Relaxed crystal structures

ScOBr (R-3m), relaxed in r2SCAN+D4:
{"group": "R-3m", "cell": {"a": 3.578, "c": 28.989}, "sites": [["Sc", "6c", 0, 0, 0.1215], ["O", "6c", 0, 0, 0.1943], ["Br", "6c", 0, 0, 0.3908]]}

ScOBr (R-3m), relaxed in r2SCAN+rVV10:
{"group": "R-3m", "cell": {"a": 3.576, "c": 28.776}, "sites": [["Sc", "6c", 0, 0, 0.1211], ["O", "6c", 0, 0, 0.1945], ["Br", "6c", 0, 0, 0.39]]}

ScOBr (P4/nmm), relaxed in r2SCAN+D4:
{"group": "P4/nmm", "origin": 2, "cell": {"a": 3.599, "c": 8.41}, "sites": [["Sc", "2c", 0.25, 0.25, 0.1222], ["O", "2a", 0.75, 0.25, 0], ["Br", "2c", 0.25, 0.25, 0.6813]]}

ScOBr (P213), relaxed in r2SCAN+D4:
{"group": "P2_13", "cell": {"a": 5.802}, "sites": [["Sc", "4a", 0.0853, 0.0853, 0.0853], ["O", "4a", 0.646, 0.646, 0.646], ["Br", "4a", 0.3486, 0.3486, 0.3486]]}
